Relaxed structures: Im-3m Na(110) on I41md NbP(001)

8 cells of Na(110) on 9 of NbP(001), with [1-1-2] along [010]; the film is strained by +3.5% and −2.4% in the plane and +0.1% along its normal. The learned potential PET-MAD placed the film on the substrate, for up to three pairs of terminations. DFT then relaxed up to 6 Å on each side of the interface, with the rest of the substrate held and the rest of the film rigid, and the same atoms of each slab alone.

The interface (Na32Nb45P45), relaxed in r2SCAN+rVV10:
122
Lattice="-10.0029 0 0 -3.3343 -10.0029 0 0 0 38.4" pbc="T T F"
P -11.669 -8.344 7.523
P -8.335 -8.344 7.523
P -5.001 -8.344 7.523
P -11.669 -5.01 7.523
P -8.335 -5.01 7.523
P -5.001 -5.01 7.523
P -8.335 -1.675 7.523
P -5.001 -1.675 7.523
P -1.666 -1.675 7.523
Nb -10 -6.677 8.405
Nb -6.665 -6.677 8.405
Nb -3.331 -6.677 8.405
Nb -10 -3.343 8.405
Nb -6.665 -3.343 8.405
Nb -3.331 -3.343 8.405
Nb -10 -0.009 8.405
Nb -6.665 -0.009 8.405
Nb -3.331 -0.009 8.405
P -10.001 -8.343 10.342
P -6.667 -8.343 10.342
P -3.333 -8.343 10.342
P -10.001 -5.009 10.342
P -6.667 -5.009 10.342
P -3.333 -5.009 10.342
P -10.001 -1.675 10.342
P -6.667 -1.675 10.342
P -3.333 -1.675 10.342
Nb -11.669 -6.675 11.308
Nb -8.335 -6.675 11.308
Nb -5 -6.675 11.308
Nb -8.335 -3.341 11.308
Nb -5 -3.341 11.308
Nb -1.666 -3.341 11.308
Nb -8.335 -0.006 11.308
Nb -5 -0.006 11.308
Nb -1.666 -0.006 11.308
P -10.003 -6.669 13.198
P -6.669 -6.669 13.198
P -3.334 -6.669 13.198
P -10.003 -3.334 13.198
P -6.669 -3.334 13.198
P -3.334 -3.334 13.198
P -6.669 0 13.198
P -3.334 0 13.198
P 0 0 13.198
Nb -11.67 -8.336 14.141
Nb -8.336 -8.336 14.141
Nb -5.002 -8.336 14.141
Nb -8.336 -5.002 14.141
Nb -5.002 -5.002 14.141
Nb -1.667 -5.002 14.141
Nb -8.336 -1.667 14.141
Nb -5.002 -1.667 14.141
Nb -1.667 -1.667 14.141
P -11.671 -10 16.039
P -8.335 -9.999 16.04
P -5.004 -10 16.039
P -11.671 -6.67 16.044
P -8.336 -6.666 16.044
P -5.002 -6.668 16.044
P -8.337 -3.336 16.039
P -5 -3.336 16.039
P -1.669 -3.336 16.04
Nb -10.002 -8.336 16.999
Nb -6.669 -8.332 16.998
Nb -3.336 -8.339 16.999
Nb -10.006 -5 16.999
Nb -6.668 -4.997 16.998
Nb -3.335 -5.004 16.998
Nb -10.007 -1.667 16.985
Nb -6.666 -1.666 16.984
Nb -3.335 -1.666 16.988
P -11.667 -8.344 18.927
P -8.329 -8.321 18.932
P -5.012 -8.338 18.93
P -8.341 -4.988 18.926
P -4.993 -4.995 18.929
P -1.676 -5.01 18.933
P -8.336 -1.664 18.903
P -4.995 -1.664 18.91
P -1.677 -1.664 18.912
Nb -3.339 -6.694 19.747
Nb -6.666 -6.638 19.748
Nb -10.017 -3.325 19.72
Nb -6.664 -3.314 19.726
Nb -6.655 -0.002 19.722
Nb -0.006 -0.016 19.728
Nb -10.004 -6.666 19.755
Nb -3.334 -3.329 19.753
Nb -3.34 0 19.755
Na -11.672 -8.658 22.199
Na -5.007 -8.35 22.177
Na -8.321 -8.155 22.189
Na -11.679 -5.165 22.176
Na -4.991 -4.989 22.182
Na -8.327 -4.636 22.213
Na -1.565 -1.753 22.176
Na -5.134 -1.574 22.198
Na -9.832 -1.016 25.033
Na -6.592 -9.915 25.127
Na -6.672 -6.24 25.141
Na -3.301 -3.531 25.13
Na -6.705 -2.516 25.115
Na -3.268 -7.226 25.152
Na -9.934 -8.677 25.285
Na -10.003 -4.889 25.286
Na -11.633 -9.874 28.051
Na -4.964 -8.624 28.051
Na -8.298 -7.373 28.051
Na -11.632 -6.123 28.051
Na -4.964 -4.873 28.051
Na -8.298 -3.622 28.051
Na -1.63 -2.372 28.051
Na -4.964 -1.121 28.051
Na -6.631 -9.87 31.008
Na -9.965 -8.62 31.008
Na -3.296 -7.369 31.008
Na -6.631 -6.119 31.008
Na -9.965 -4.869 31.008
Na -3.296 -3.618 31.008
Na -6.631 -2.368 31.008
Na -9.965 -1.117 31.008

The strained slab of Im-3m Na(110) alone (Na32), relaxed in r2SCAN+rVV10:
32
Lattice="-10.0029 0 0 -3.3343 -10.0029 0 0 0 22.4" pbc="T T F"
Na -11.644 -9.863 6.799
Na -4.976 -8.613 6.803
Na -8.318 -7.366 6.816
Na -11.656 -6.113 6.799
Na -4.984 -4.869 6.816
Na -8.311 -3.612 6.804
Na -1.641 -2.37 6.804
Na -4.977 -1.113 6.794
Na -6.637 -9.88 9.698
Na -9.982 -8.618 9.709
Na -3.304 -7.377 9.705
Na -6.636 -6.124 9.715
Na -9.971 -4.872 9.7
Na -3.293 -3.622 9.705
Na -6.622 -2.373 9.707
Na -9.961 -1.123 9.703
Na -11.636 -9.868 12.649
Na -4.967 -8.617 12.649
Na -8.302 -7.367 12.649
Na -11.636 -6.117 12.649
Na -4.967 -4.866 12.649
Na -8.302 -3.616 12.649
Na -1.633 -2.365 12.649
Na -4.967 -1.115 12.649
Na -6.634 -9.864 15.606
Na -9.969 -8.613 15.606
Na -3.3 -7.363 15.606
Na -6.634 -6.113 15.606
Na -9.969 -4.862 15.606
Na -3.3 -3.612 15.606
Na -6.634 -2.361 15.606
Na -9.969 -1.111 15.606
